Relaxed structures from a DFT study of a Si vacancy near the interface of SiO2 on 4H-SiC(11-20)

They can include metastable forms and reference structures, such as a clean host or a free molecule. Learned potentials proposed many of the starting structures, and made any amorphous part.

A periodic cell (C80H4O57Si105, charge -1, net moment 1 μB), relaxed in r2SCAN:
246
Lattice="10.6618 0 0 0 10.0772 0 0.455 0.5969 26.1351" pbc="T T T"
C 8.065 2.162 0.539
Si 2.752 0.198 0.623
C 2.781 2.124 0.594
C 4.49 7.122 0.643
C 6.369 9.569 0.613
Si 8.072 0.256 0.731
Si 4.528 5.234 0.731
Si 6.276 7.679 0.687
Si 0.976 2.681 0.79
Si 6.295 2.78 0.801
C 0.886 4.576 0.803
Si 9.869 5.396 0.835
C 9.962 7.267 0.803
C 1.034 9.555 0.772
C 6.299 4.658 0.861
Si 1.108 7.712 0.928
Si 5.404 0.181 2.15
Si 0.085 0.213 2.246
Si 3.667 2.712 2.201
Si 8.97 2.775 2.169
Si 3.682 7.764 2.242
C 3.632 9.659 2.178
C 8.977 9.701 2.235
C 0.077 2.101 2.279
C 5.429 2.069 2.272
C 3.654 4.604 2.254
C 8.963 4.684 2.309
Si 1.874 5.204 2.313
Si 8.944 7.823 2.321
Si 7.175 5.308 2.39
C 1.936 7.073 2.399
C 7.09 7.232 2.36
C 6.141 7.922 3.404
Si 2.779 0.19 3.748
C 2.766 2.086 3.741
C 8.088 2.092 3.735
C 4.754 7.225 3.696
C 6.301 9.465 3.656
Si 8.084 0.181 3.769
Si 0.985 2.724 3.811
Si 6.326 2.71 3.807
C 0.975 4.606 3.834
Si 4.603 5.27 3.782
C 1.005 9.64 3.767
C 6.323 4.591 3.86
Si 9.847 5.263 3.861
C 9.802 7.163 3.871
Si 0.977 7.751 3.867
Si 0.137 0.21 5.311
C 5.46 2.02 5.306
C 0.125 2.095 5.337
Si 3.691 2.689 5.284
Si 8.99 2.709 5.315
C 3.693 4.593 5.303
Si 1.918 5.22 5.343
C 1.965 7.114 5.327
Si 3.776 7.741 5.284
C 3.683 9.62 5.278
C 9.041 9.711 5.294
Si 5.47 10.185 5.264
C 8.979 4.599 5.369
Si 7.15 5.235 5.454
Si 8.932 7.85 5.477
Si 6.674 7.582 6.604
Si 2.815 0.164 6.827
Si 8.128 0.17 6.833
C 2.806 2.062 6.829
C 4.694 7.081 6.773
C 1.036 9.621 6.842
C 6.381 9.558 6.78
C 8.127 2.056 6.858
Si 6.34 2.625 6.872
Si 1.03 2.695 6.866
C 6.318 4.464 6.934
C 1.035 4.577 6.877
Si 4.598 5.197 6.853
Si 9.917 5.214 6.87
C 9.978 7.102 6.878
Si 1.074 7.727 6.862
C 7.313 7.042 8.337
Si 3.775 7.697 8.319
Si 5.49 10.177 8.334
C 5.464 1.994 8.406
C 10.805 2.05 8.407
Si 3.703 2.66 8.371
Si 9.028 2.672 8.387
C 3.702 4.553 8.392
C 9.042 4.552 8.402
Si 1.938 5.196 8.401
Si 7.258 5.158 8.398
C 1.978 7.09 8.385
Si 9.063 7.701 8.386
C 3.708 9.582 8.356
C 9.034 9.597 8.373
Si 0.146 10.234 8.383
C 2.806 2.031 9.901
C 8.139 2.035 9.928
Si 6.359 2.645 9.931
Si 1.035 2.669 9.945
C 6.379 4.533 9.947
C 1.051 4.556 9.945
Si 4.61 5.175 9.914
Si 9.938 5.188 9.921
C 4.632 7.068 9.876
C 9.967 7.082 9.926
Si 1.076 7.708 9.916
Si 6.407 7.687 9.855
C 1.04 9.6 9.924
C 6.375 9.575 9.896
Si 2.821 10.212 9.896
Si 8.146 10.217 9.905
Si 3.691 2.65 11.427
C 7.31 7.073 11.418
Si 3.74 7.684 11.403
Si 9.082 7.707 11.449
C 3.705 9.573 11.443
C 9.033 9.595 11.449
Si 5.47 10.214 11.433
C 5.465 2.03 11.483
C 10.794 2.055 11.514
Si 9.023 2.664 11.458
C 3.72 4.534 11.459
C 9.058 4.551 11.459
Si 1.955 5.185 11.472
Si 7.28 5.175 11.459
C 1.964 7.079 11.455
Si 10.808 10.232 11.464
C 2.758 2.007 12.914
C 4.678 7.008 12.888
Si 6.413 7.709 12.931
C 8.106 2.02 12.995
Si 6.351 2.658 13.033
C 6.401 4.542 13.023
Si 4.622 5.131 12.996
Si 9.973 5.205 12.967
C 9.981 7.087 13.003
Si 1.101 7.717 13.001
C 1.024 9.594 13.006
C 6.332 9.599 12.977
Si 2.792 10.204 12.976
Si 8.109 10.199 12.977
Si 1.04 2.699 13.061
C 1.105 4.596 13.051
Si 3.589 2.567 14.435
Si 8.993 2.706 14.439
Si 3.883 7.652 14.384
C 9.059 4.585 14.48
Si 7.308 5.273 14.495
C 7.286 7.133 14.493
C 2.1 7.18 14.531
Si 9.046 7.676 14.521
C 3.747 9.493 14.471
C 9.011 9.532 14.463
Si 10.72 10.193 14.504
C 5.376 2.012 14.565
C 10.737 2.011 14.591
C 3.747 4.472 14.588
Si 2.014 5.299 14.596
Si 5.474 10.192 14.567
H 8.52 9.91 15.367
H 2.891 2.06 15.632
O 4.781 7.235 15.728
O 0.983 5.031 15.831
O 6.222 9.439 15.83
O 3.084 9.454 15.801
O 5.492 2.668 15.882
O 6.457 4.984 15.865
Si 10.037 5.29 15.912
O 9.721 6.9 15.856
O 0.584 9.446 15.862
O 8.457 2.32 15.962
O 0.345 2.399 16.01
Si 5.009 4.261 15.985
Si 6.317 7.791 15.962
Si 1.806 8.385 15.951
Si 9.684 2.784 16.944
O 9.618 4.405 17.222
O 1.66 7.599 17.348
O 4.371 4.599 17.421
O 6.946 7.463 17.433
O 9.644 2.055 18.354
Si 1.702 7.799 18.945
Si 7.146 8.103 18.92
Si 4.544 4.298 18.988
O 8.583 8.865 18.999
O 5.836 9.035 19.134
O 3.268 8.078 19.235
O 3.933 2.862 19.32
O 6.109 4.312 19.369
O 0.595 8.914 19.353
O 3.755 10.471 19.624
O 1.379 6.47 19.823
Si 9.295 2.117 19.926
O 3.759 5.381 19.871
Si 4.396 9.037 19.86
Si 9.809 9.209 20.023
O 7.749 2.459 20.194
O 7.164 7.072 20.16
Si 3.281 1.756 20.267
O 1.681 1.948 20.276
O 9.664 0.664 20.483
O 10.162 3.217 20.727
Si 6.852 3.705 20.675
Si 2.462 5.712 20.774
Si 0.98 2.976 21.313
O 1.774 4.382 21.359
O 7.71 4.877 21.365
O 9.714 8.41 21.417
O 4.583 8.658 21.419
Si 7.141 6.363 21.616
O 3.686 1.795 21.827
O 5.761 3.27 21.759
O 2.986 6.624 22.009
O 5.622 6.372 22.191
Si 4.371 7.384 22.396
Si 4.968 2.232 22.692
O 0.981 2.335 22.806
O 8.068 7.037 22.753
Si 8.96 8.38 22.844
O 5.884 0.955 22.987
O 7.976 9.624 23.127
Si 7.174 0.702 23.934
O 8.04 2.079 23.941
O 4.327 7.918 23.912
O 10.083 8.298 24.009
O 4.498 2.931 24.054
O 10.003 3.813 24.055
Si 0.821 3.176 24.181
O 2.191 4.062 24.344
O 7.556 4.614 24.469
Si 8.608 3.351 24.775
Si 3.601 3.704 25.141
Si 3.886 8.386 25.387
O 6.433 10.505 25.375
O 4.287 5.132 25.537
O 7.437 7.463 25.518
Si 10.234 9.009 25.451
O 3.805 10.028 25.47
O 9.092 10.161 25.53
O 0.723 2.495 25.649
Si 7.738 5.835 25.558
O 0.901 9.985 25.554
O 9.349 5.677 25.714
O 2.396 7.784 25.727
H 5.983 2.955 25.762
H 1.854 5.573 26.061

A periodic cell (C80H4O57Si105, charge -4), relaxed in r2SCAN:
246
Lattice="10.6618 0 0 0 10.0772 0 0.455 0.5969 26.1351" pbc="T T T"
C 8.108 2.12 0.518
Si 2.827 0.153 0.646
C 2.826 2.083 0.582
C 6.42 9.517 0.614
Si 8.115 0.202 0.724
Si 4.582 5.198 0.742
C 4.561 7.079 0.666
C 10.092 7.239 0.716
Si 6.379 7.608 0.667
C 1.105 9.526 0.749
Si 1.028 2.651 0.797
Si 6.321 2.735 0.776
C 0.925 4.54 0.778
C 6.329 4.586 0.812
Si 9.901 5.382 0.801
Si 1.192 7.676 0.876
C 7.397 7.031 1.986
Si 5.479 0.131 2.212
Si 0.131 0.164 2.229
C 5.455 2.05 2.234
Si 3.718 2.685 2.19
Si 9.033 2.743 2.159
C 3.683 4.549 2.236
Si 8.997 7.759 2.225
C 3.683 9.615 2.2
C 9.029 9.662 2.213
C 0.137 2.052 2.27
C 9.039 4.612 2.272
Si 1.925 5.184 2.293
Si 7.249 5.287 2.311
C 1.969 7.045 2.347
Si 3.762 7.691 2.313
Si 2.819 0.156 3.75
Si 8.08 0.171 3.746
C 2.807 2.057 3.746
C 8.169 2.095 3.719
C 6.365 9.763 3.714
Si 1.033 2.686 3.799
Si 6.363 2.671 3.778
C 1.029 4.566 3.823
C 6.357 4.562 3.814
Si 9.909 5.219 3.802
Si 4.596 5.256 3.79
C 4.468 7.031 3.798
C 9.918 7.115 3.779
Si 1.035 7.707 3.82
C 1.036 9.606 3.768
Si 5.502 0.13 5.217
Si 0.128 0.155 5.298
C 0.144 2.05 5.333
C 5.462 2.059 5.337
Si 3.708 2.687 5.294
Si 9.03 2.698 5.269
C 3.692 4.557 5.335
C 9.036 4.565 5.332
Si 1.936 5.219 5.332
Si 7.25 5.25 5.325
Si 3.735 7.697 5.261
Si 8.973 7.711 5.301
C 3.698 9.605 5.297
C 9.021 9.62 5.299
C 1.909 7.106 5.375
C 7.356 7.016 5.494
Si 2.814 0.155 6.812
Si 8.123 0.161 6.81
C 2.8 2.052 6.848
C 8.131 2.062 6.838
Si 1.029 2.687 6.85
Si 6.346 2.687 6.837
Si 4.593 5.203 6.835
Si 9.909 5.228 6.837
Si 6.383 7.703 6.79
C 6.358 9.607 6.836
C 1.027 4.572 6.88
C 6.351 4.556 6.88
C 4.588 7.091 6.86
C 9.946 7.115 6.879
Si 1.032 7.725 6.868
C 1.031 9.616 6.862
Si 5.473 10.233 8.349
C 5.462 2.051 8.409
C 10.789 2.064 8.414
Si 3.69 2.68 8.361
Si 9.011 2.693 8.36
C 3.693 4.567 8.406
C 9.021 4.58 8.396
Si 1.923 5.207 8.389
Si 7.244 5.226 8.367
C 1.937 7.1 8.423
C 7.241 7.111 8.434
Si 3.712 7.714 8.36
Si 9.014 7.721 8.365
C 3.693 9.605 8.387
C 9.017 9.616 8.387
Si 10.791 10.244 8.372
C 2.789 2.053 9.916
C 8.122 2.063 9.931
Si 1.016 2.688 9.935
Si 6.345 2.686 9.922
C 6.364 4.573 9.947
Si 4.59 5.201 9.914
Si 9.915 5.209 9.904
C 4.596 7.094 9.925
C 9.926 7.103 9.936
Si 1.035 7.724 9.92
Si 6.371 7.725 9.921
C 1.017 9.618 9.942
C 6.348 9.616 9.935
Si 2.797 10.236 9.9
Si 8.124 10.242 9.899
C 1.03 4.574 9.955
Si 3.668 2.676 11.428
Si 9.002 2.689 11.449
Si 3.707 7.708 11.424
Si 5.446 10.249 11.446
C 5.444 2.064 11.496
C 10.772 2.077 11.524
C 3.696 4.558 11.475
C 9.036 4.577 11.466
Si 1.93 5.207 11.469
Si 7.257 5.206 11.456
C 1.931 7.101 11.477
C 7.284 7.101 11.477
Si 9.052 7.731 11.451
C 3.68 9.599 11.468
C 9.009 9.62 11.464
Si 10.785 10.254 11.464
C 2.734 2.031 12.928
C 4.651 7.033 12.92
C 8.082 2.045 13.005
Si 6.328 2.685 13.035
C 6.379 4.568 13.035
Si 4.598 5.156 13
Si 9.949 5.229 12.964
C 9.956 7.111 13.02
Si 1.075 7.74 13.008
Si 6.387 7.736 12.959
C 1.001 9.617 13.023
C 6.307 9.627 13.002
Si 2.768 10.227 12.985
Si 8.086 10.223 12.981
Si 1.016 2.721 13.057
C 1.081 4.619 13.062
Si 3.565 2.592 14.44
Si 8.971 2.729 14.44
Si 3.86 7.677 14.405
C 9.036 4.61 14.489
Si 7.282 5.299 14.5
C 2.076 7.204 14.546
C 7.262 7.16 14.521
Si 9.022 7.701 14.528
C 3.722 9.519 14.489
C 8.988 9.556 14.476
Si 10.698 10.213 14.511
C 5.353 2.037 14.574
C 10.715 2.034 14.594
C 3.723 4.495 14.602
Si 1.989 5.322 14.598
Si 5.45 10.219 14.578
H 8.496 9.934 15.379
H 2.879 2.087 15.647
O 0.961 5.057 15.84
O 4.758 7.269 15.759
O 3.057 9.479 15.823
O 5.475 2.692 15.895
O 6.435 5.008 15.876
Si 10.014 5.315 15.913
O 9.699 6.925 15.87
O 0.559 9.468 15.878
O 6.195 9.471 15.852
O 8.444 2.345 15.974
O 0.333 2.427 16.012
Si 4.986 4.282 15.989
Si 6.298 7.823 15.976
Si 1.782 8.405 15.958
Si 9.677 2.811 16.946
O 9.601 4.431 17.228
O 4.355 4.613 17.431
O 6.949 7.495 17.436
O 1.655 7.606 17.352
O 9.665 2.078 18.351
Si 1.742 7.809 18.947
Si 7.177 8.127 18.923
Si 4.56 4.29 18.992
O 8.62 8.882 18.984
O 5.875 9.072 19.147
O 3.318 8.075 19.195
O 3.955 2.85 19.311
O 6.131 4.292 19.338
O 0.64 8.935 19.344
O 3.751 10.463 19.603
O 1.427 6.49 19.839
Si 9.325 2.129 19.93
O 3.786 5.372 19.882
Si 4.424 9.043 19.859
Si 9.849 9.217 20.02
O 7.199 7.069 20.128
O 7.774 2.455 20.177
Si 3.31 1.749 20.276
O 1.713 1.962 20.279
O 9.706 0.675 20.464
O 10.196 3.227 20.721
Si 6.868 3.697 20.662
Si 2.501 5.72 20.799
Si 1.008 2.978 21.335
O 7.74 4.872 21.313
O 1.794 4.391 21.354
O 9.765 8.411 21.393
O 4.6 8.656 21.406
Si 7.189 6.361 21.597
O 5.766 3.268 21.725
O 3.744 1.76 21.817
O 3.039 6.63 22.019
O 5.666 6.378 22.145
Si 4.428 7.392 22.421
Si 5.021 2.214 22.702
O 8.153 7.02 22.685
O 1.018 2.318 22.802
Si 9.014 8.379 22.842
O 5.966 0.96 22.959
O 8.015 9.614 23.073
Si 7.249 0.691 23.945
O 8.121 2.064 23.898
O 4.424 7.934 23.909
O 4.531 2.924 24.031
O 10.054 3.797 24.036
O 10.163 8.312 23.96
Si 0.863 3.16 24.2
O 2.245 4.024 24.315
O 7.608 4.585 24.422
Si 8.654 3.337 24.784
Si 3.646 3.679 25.162
O 7.331 7.404 25.312
Si 3.998 8.362 25.428
Si 10.313 8.993 25.439
O 6.498 10.501 25.357
O 4.321 5.111 25.521
Si 7.741 5.826 25.529
O 0.96 9.999 25.521
O 3.899 10.006 25.48
O 9.136 10.122 25.491
O 0.762 2.474 25.648
H 6.038 2.876 25.726
O 9.363 5.673 25.681
O 2.492 7.77 25.668
H 1.919 5.538 26.053

A periodic cell (C80H4O57Si105, charge -3, net moment 1 μB), relaxed in r2SCAN:
246
Lattice="10.6618 0 0 0 10.0772 0 0.455 0.5969 26.1351" pbc="T T T"
C 8.111 2.113 0.515
Si 2.825 0.159 0.631
C 2.829 2.084 0.578
C 6.424 9.515 0.607
Si 8.12 0.198 0.719
Si 4.589 5.195 0.73
C 4.571 7.081 0.654
C 10.105 7.23 0.731
Si 6.394 7.607 0.653
Si 1.028 2.644 0.788
Si 6.326 2.73 0.765
C 0.932 4.536 0.778
C 6.333 4.583 0.805
Si 9.907 5.374 0.798
C 1.11 9.521 0.75
Si 1.206 7.672 0.882
C 7.389 7.031 1.995
Si 5.483 0.135 2.198
Si 0.129 0.16 2.226
C 5.458 2.049 2.23
Si 3.718 2.675 2.183
Si 9.031 2.733 2.151
C 3.688 4.548 2.236
Si 9.001 7.753 2.223
C 3.686 9.624 2.192
C 9.026 9.655 2.216
C 0.136 2.047 2.265
C 9.041 4.603 2.269
Si 1.925 5.171 2.292
Si 7.258 5.28 2.295
Si 3.769 7.727 2.252
C 2.002 7.039 2.367
Si 2.815 0.157 3.746
Si 8.075 0.158 3.744
C 2.807 2.054 3.741
C 8.161 2.084 3.716
C 6.346 9.743 3.71
Si 1.028 2.677 3.795
Si 6.363 2.661 3.773
C 1.028 4.56 3.82
C 6.367 4.561 3.808
Si 4.609 5.192 3.785
Si 9.908 5.211 3.8
C 4.45 7.028 3.792
C 9.921 7.108 3.778
Si 1.034 7.709 3.821
C 1.036 9.602 3.766
Si 5.501 0.134 5.224
Si 0.124 0.151 5.298
C 0.141 2.045 5.328
C 5.462 2.059 5.332
Si 3.705 2.677 5.293
Si 9.026 2.689 5.27
C 3.692 4.558 5.327
C 9.033 4.559 5.328
Si 1.928 5.205 5.333
Si 7.25 5.243 5.332
Si 3.719 7.725 5.315
Si 8.968 7.707 5.296
C 3.696 9.61 5.298
C 9.015 9.613 5.295
C 1.922 7.098 5.364
C 7.33 7.018 5.47
Si 2.808 0.159 6.821
Si 8.123 0.157 6.813
C 2.799 2.053 6.844
C 8.131 2.057 6.835
Si 6.347 2.682 6.84
Si 4.594 5.198 6.842
Si 9.908 5.218 6.839
Si 6.388 7.703 6.8
C 6.356 9.605 6.833
Si 1.025 2.681 6.851
C 1.028 4.568 6.876
C 6.351 4.553 6.878
C 4.591 7.09 6.862
C 9.941 7.108 6.866
Si 1.031 7.721 6.869
C 1.028 9.611 6.856
C 5.462 2.048 8.405
C 10.79 2.059 8.41
Si 3.69 2.677 8.366
Si 9.011 2.687 8.363
C 3.694 4.565 8.4
C 9.022 4.575 8.393
Si 1.922 5.202 8.392
Si 7.245 5.218 8.373
C 1.933 7.097 8.417
C 7.245 7.106 8.427
Si 3.708 7.714 8.37
Si 9.019 7.717 8.367
C 3.691 9.604 8.384
C 9.017 9.611 8.383
Si 5.473 10.23 8.353
Si 10.79 10.24 8.375
C 2.789 2.05 9.913
C 8.123 2.059 9.928
Si 1.016 2.683 9.937
Si 6.346 2.681 9.925
C 6.364 4.569 9.943
Si 4.59 5.197 9.917
Si 9.915 5.205 9.907
C 4.597 7.091 9.921
C 9.926 7.099 9.931
Si 1.034 7.721 9.924
Si 6.373 7.722 9.921
C 1.016 9.615 9.938
C 6.348 9.612 9.931
Si 2.797 10.234 9.905
Si 8.125 10.239 9.902
C 1.03 4.57 9.951
Si 3.67 2.673 11.43
Si 3.708 7.705 11.427
Si 5.447 10.245 11.448
C 5.445 2.061 11.492
C 10.774 2.074 11.52
Si 9.003 2.686 11.451
C 3.697 4.555 11.471
C 9.037 4.573 11.462
Si 1.931 5.203 11.471
Si 7.258 5.202 11.458
C 1.932 7.098 11.473
C 7.284 7.098 11.47
Si 9.053 7.728 11.453
C 3.681 9.596 11.465
C 9.009 9.616 11.461
Si 10.785 10.251 11.466
C 2.736 2.028 12.925
C 4.652 7.029 12.916
C 8.084 2.042 13.002
Si 6.33 2.682 13.036
C 6.379 4.565 13.032
Si 4.599 5.153 13.001
Si 9.95 5.225 12.965
C 9.957 7.108 13.015
Si 1.075 7.737 13.009
Si 6.387 7.733 12.959
C 1.001 9.613 13.019
C 6.307 9.624 12.999
Si 2.768 10.225 12.987
Si 8.087 10.22 12.982
Si 1.018 2.718 13.058
C 1.082 4.615 13.059
Si 3.567 2.588 14.44
Si 8.972 2.726 14.44
Si 3.861 7.674 14.405
C 9.037 4.607 14.486
Si 7.284 5.296 14.5
C 2.077 7.201 14.543
C 7.263 7.157 14.517
Si 9.023 7.697 14.528
C 3.723 9.516 14.488
C 8.989 9.553 14.474
Si 10.699 10.21 14.511
C 5.355 2.034 14.573
C 10.717 2.031 14.591
C 3.724 4.492 14.599
Si 1.99 5.319 14.598
Si 5.451 10.216 14.579
H 8.497 9.93 15.377
H 2.878 2.08 15.644
O 0.962 5.052 15.837
O 4.76 7.264 15.754
O 3.058 9.474 15.82
O 6.198 9.466 15.849
O 5.474 2.689 15.891
O 6.435 5.003 15.873
Si 10.015 5.31 15.914
O 9.702 6.921 15.865
O 0.56 9.464 15.874
O 8.447 2.34 15.971
O 0.335 2.424 16.007
Si 4.987 4.279 15.99
Si 6.299 7.818 15.976
Si 1.783 8.401 15.959
Si 9.679 2.805 16.945
O 9.602 4.426 17.227
O 4.354 4.611 17.43
O 6.953 7.489 17.433
O 1.656 7.601 17.351
O 9.671 2.069 18.349
Si 1.745 7.803 18.947
Si 7.182 8.121 18.921
Si 4.561 4.286 18.99
O 8.626 8.874 18.984
O 5.879 9.066 19.144
O 3.322 8.066 19.194
O 3.963 2.842 19.308
O 6.133 4.292 19.336
O 0.645 8.93 19.347
O 3.753 10.456 19.605
O 1.427 6.484 19.839
Si 9.326 2.121 19.926
O 3.786 5.363 19.886
Si 4.428 9.036 19.854
Si 9.853 9.212 20.019
O 7.203 7.066 20.13
O 7.774 2.448 20.17
Si 3.311 1.744 20.269
O 1.714 1.96 20.273
O 9.705 0.669 20.467
O 10.193 3.22 20.721
Si 6.873 3.691 20.654
Si 2.499 5.713 20.798
Si 1.008 2.974 21.326
O 7.744 4.864 21.312
O 1.791 4.387 21.36
O 9.77 8.407 21.396
O 4.606 8.649 21.403
Si 7.194 6.353 21.592
O 5.774 3.261 21.724
O 3.739 1.76 21.816
O 3.04 6.621 22.021
O 5.672 6.368 22.148
Si 4.432 7.382 22.407
Si 5.019 2.212 22.69
O 8.155 7.008 22.69
O 1.019 2.312 22.797
Si 9.017 8.366 22.839
O 5.959 0.952 22.959
O 8.017 9.6 23.084
Si 7.243 0.681 23.934
O 8.123 2.049 23.899
O 4.429 7.924 23.903
O 4.537 2.92 24.029
O 10.057 3.793 24.042
O 10.162 8.294 23.967
Si 0.866 3.151 24.19
O 2.244 4.022 24.319
O 7.612 4.575 24.421
Si 8.657 3.324 24.773
Si 3.648 3.676 25.148
O 7.339 7.4 25.313
Si 4.001 8.361 25.407
Si 10.322 8.979 25.436
O 6.5 10.495 25.356
O 4.319 5.109 25.524
Si 7.748 5.819 25.515
O 0.974 9.979 25.523
O 3.899 10.004 25.474
O 9.15 10.109 25.502
O 0.768 2.463 25.642
H 6.036 2.87 25.722
O 9.368 5.678 25.68
O 2.504 7.759 25.68
H 1.922 5.533 26.05

A periodic cell (C80H4O57Si105, charge -2), relaxed in r2SCAN:
246
Lattice="10.6618 0 0 0 10.0772 0 0.455 0.5969 26.1351" pbc="T T T"
C 8.12 2.129 0.512
Si 2.828 0.174 0.625
C 2.836 2.099 0.581
C 6.428 9.542 0.593
Si 8.131 0.217 0.708
Si 4.597 5.213 0.737
C 4.588 7.1 0.671
C 10.117 7.24 0.732
Si 6.396 7.637 0.658
C 1.116 9.533 0.745
Si 1.035 2.656 0.782
Si 6.34 2.751 0.763
C 0.944 4.547 0.782
C 6.35 4.611 0.816
Si 9.925 5.381 0.798
Si 1.224 7.686 0.884
C 7.406 7.072 2.032
Si 9.034 2.741 2.141
Si 0.141 0.176 2.219
Si 5.465 0.162 2.15
C 5.462 2.066 2.228
Si 3.716 2.693 2.185
C 3.699 4.569 2.246
Si 9.044 7.772 2.219
C 3.684 9.639 2.189
C 9.039 9.668 2.208
C 0.138 2.061 2.262
C 9.044 4.619 2.271
Si 1.933 5.182 2.297
Si 7.268 5.29 2.314
Si 3.787 7.741 2.28
C 2.013 7.049 2.373
Si 2.812 0.169 3.745
Si 8.103 0.162 3.729
C 2.806 2.065 3.739
C 8.149 2.087 3.709
C 6.338 9.765 3.675
Si 1.027 2.686 3.795
Si 6.358 2.677 3.767
C 1.031 4.567 3.822
C 6.363 4.574 3.809
Si 4.605 5.232 3.804
Si 9.916 5.214 3.803
C 4.484 7.072 3.823
C 9.932 7.113 3.776
Si 1.046 7.716 3.826
C 1.037 9.61 3.762
Si 5.474 0.132 5.234
Si 0.125 0.155 5.296
C 0.136 2.047 5.325
C 5.464 2.054 5.316
Si 3.697 2.682 5.292
Si 9.023 2.684 5.274
C 3.692 4.563 5.331
C 9.03 4.557 5.327
Si 1.925 5.208 5.341
Si 7.247 5.212 5.338
Si 3.707 7.726 5.318
Si 8.985 7.71 5.286
C 3.683 9.615 5.299
C 9.007 9.611 5.285
C 1.913 7.101 5.373
C 7.325 7.002 5.467
Si 2.797 0.162 6.827
C 2.794 2.055 6.841
C 8.126 2.052 6.832
Si 6.343 2.672 6.843
Si 9.904 5.21 6.847
Si 6.359 7.701 6.813
C 6.346 9.598 6.82
Si 8.118 10.231 6.815
Si 1.019 2.681 6.855
C 6.344 4.547 6.877
C 1.022 4.568 6.878
Si 4.583 5.196 6.852
C 4.576 7.088 6.868
C 9.921 7.103 6.861
Si 1.019 7.721 6.874
C 1.017 9.611 6.854
C 5.455 2.045 8.399
C 10.783 2.057 8.409
Si 3.681 2.676 8.371
Si 9.006 2.682 8.369
C 3.686 4.564 8.403
C 9.016 4.57 8.393
Si 1.913 5.199 8.4
Si 7.237 5.206 8.382
C 1.917 7.095 8.416
C 7.235 7.098 8.413
Si 3.693 7.713 8.379
Si 9.01 7.715 8.374
C 3.679 9.602 8.383
C 9.007 9.608 8.378
Si 5.46 10.227 8.356
Si 10.782 10.239 8.38
C 2.782 2.049 9.912
C 8.115 2.056 9.926
Si 1.008 2.681 9.944
Si 6.338 2.677 9.929
C 6.355 4.565 9.942
Si 4.58 5.195 9.925
Si 9.908 5.201 9.914
C 4.585 7.088 9.92
C 9.915 7.096 9.928
Si 1.024 7.72 9.93
Si 6.36 7.718 9.921
C 1.006 9.613 9.937
C 6.339 9.608 9.923
Si 2.787 10.232 9.91
Si 8.117 10.236 9.906
C 1.022 4.568 9.952
Si 3.662 2.671 11.435
Si 3.698 7.704 11.433
C 5.438 2.058 11.489
C 10.766 2.072 11.52
Si 8.996 2.683 11.456
C 3.69 4.553 11.473
C 9.028 4.571 11.462
Si 1.923 5.201 11.477
Si 7.25 5.199 11.463
C 1.922 7.096 11.473
C 7.274 7.095 11.462
Si 9.043 7.726 11.456
C 3.671 9.594 11.464
C 9 9.614 11.458
Si 5.438 10.243 11.45
Si 10.776 10.249 11.471
C 2.729 2.026 12.925
C 4.643 7.028 12.916
C 8.077 2.039 13.001
Si 6.323 2.68 13.039
C 6.372 4.563 13.031
Si 4.591 5.151 13.007
Si 9.942 5.223 12.97
C 9.947 7.106 13.013
Si 1.067 7.735 13.014
Si 6.378 7.731 12.96
C 0.992 9.612 13.019
C 6.299 9.622 12.996
Si 2.76 10.223 12.991
Si 8.078 10.219 12.985
Si 1.01 2.716 13.063
C 1.074 4.614 13.06
Si 3.559 2.587 14.444
Si 8.965 2.723 14.444
Si 3.853 7.672 14.409
C 9.029 4.604 14.487
Si 7.278 5.293 14.502
C 2.069 7.199 14.545
C 7.255 7.154 14.514
Si 9.015 7.695 14.53
C 3.715 9.514 14.489
C 8.981 9.551 14.473
Si 10.691 10.209 14.516
C 5.348 2.033 14.573
C 10.71 2.029 14.594
C 3.717 4.491 14.601
Si 1.983 5.318 14.604
Si 5.443 10.215 14.581
H 8.488 9.929 15.377
H 2.867 2.076 15.644
O 0.954 5.05 15.839
O 4.754 7.261 15.754
O 3.051 9.474 15.819
O 6.192 9.464 15.846
O 5.466 2.687 15.891
O 6.43 5.002 15.873
Si 10.007 5.308 15.918
O 9.694 6.919 15.864
O 0.552 9.46 15.876
O 8.438 2.336 15.972
O 0.327 2.423 16.007
Si 4.981 4.279 15.995
Si 6.293 7.816 15.979
Si 1.776 8.4 15.965
Si 9.67 2.802 16.948
O 9.591 4.423 17.227
O 4.353 4.616 17.434
O 6.949 7.491 17.435
O 1.656 7.601 17.357
O 9.664 2.068 18.352
Si 7.183 8.13 18.921
Si 4.563 4.297 18.996
Si 1.746 7.812 18.953
O 8.627 8.882 18.978
O 5.88 9.072 19.146
O 3.324 8.072 19.2
O 3.977 2.848 19.311
O 6.135 4.313 19.344
O 0.647 8.942 19.346
O 3.753 10.461 19.62
Si 9.323 2.125 19.929
O 3.782 5.368 19.894
O 1.427 6.499 19.854
Si 4.43 9.042 19.859
Si 9.853 9.22 20.012
O 7.21 7.083 20.139
O 7.772 2.457 20.179
Si 3.314 1.756 20.27
O 1.718 1.976 20.271
O 9.701 0.673 20.474
O 10.191 3.224 20.726
Si 6.878 3.708 20.656
Si 2.498 5.724 20.807
Si 1.008 2.986 21.322
O 7.755 4.876 21.319
O 1.786 4.401 21.374
O 9.767 8.407 21.389
O 4.612 8.656 21.41
Si 7.2 6.363 21.595
O 5.784 3.285 21.737
O 3.738 1.784 21.82
O 3.046 6.626 22.035
O 5.679 6.373 22.158
Si 4.439 7.387 22.409
Si 5.023 2.23 22.686
O 8.15 7.019 22.709
O 1.024 2.323 22.798
Si 9.023 8.373 22.829
O 5.96 0.966 22.954
O 8.029 9.612 23.089
Si 7.246 0.695 23.916
O 8.13 2.061 23.902
O 4.45 7.927 23.914
O 4.55 2.926 24.041
O 10.067 3.812 24.047
O 10.168 8.3 23.964
Si 0.877 3.164 24.183
O 2.252 4.039 24.327
O 7.618 4.59 24.429
Si 8.667 3.337 24.762
Si 3.658 3.691 25.145
O 6.51 10.505 25.347
O 7.384 7.427 25.359
Si 4.017 8.374 25.408
Si 10.336 8.988 25.424
O 4.334 5.121 25.535
Si 7.766 5.831 25.515
O 0.989 9.983 25.518
O 3.912 10.016 25.479
O 9.165 10.117 25.508
O 0.776 2.475 25.639
H 6.045 2.901 25.722
O 9.382 5.69 25.686
O 2.523 7.767 25.691
H 1.931 5.546 26.053
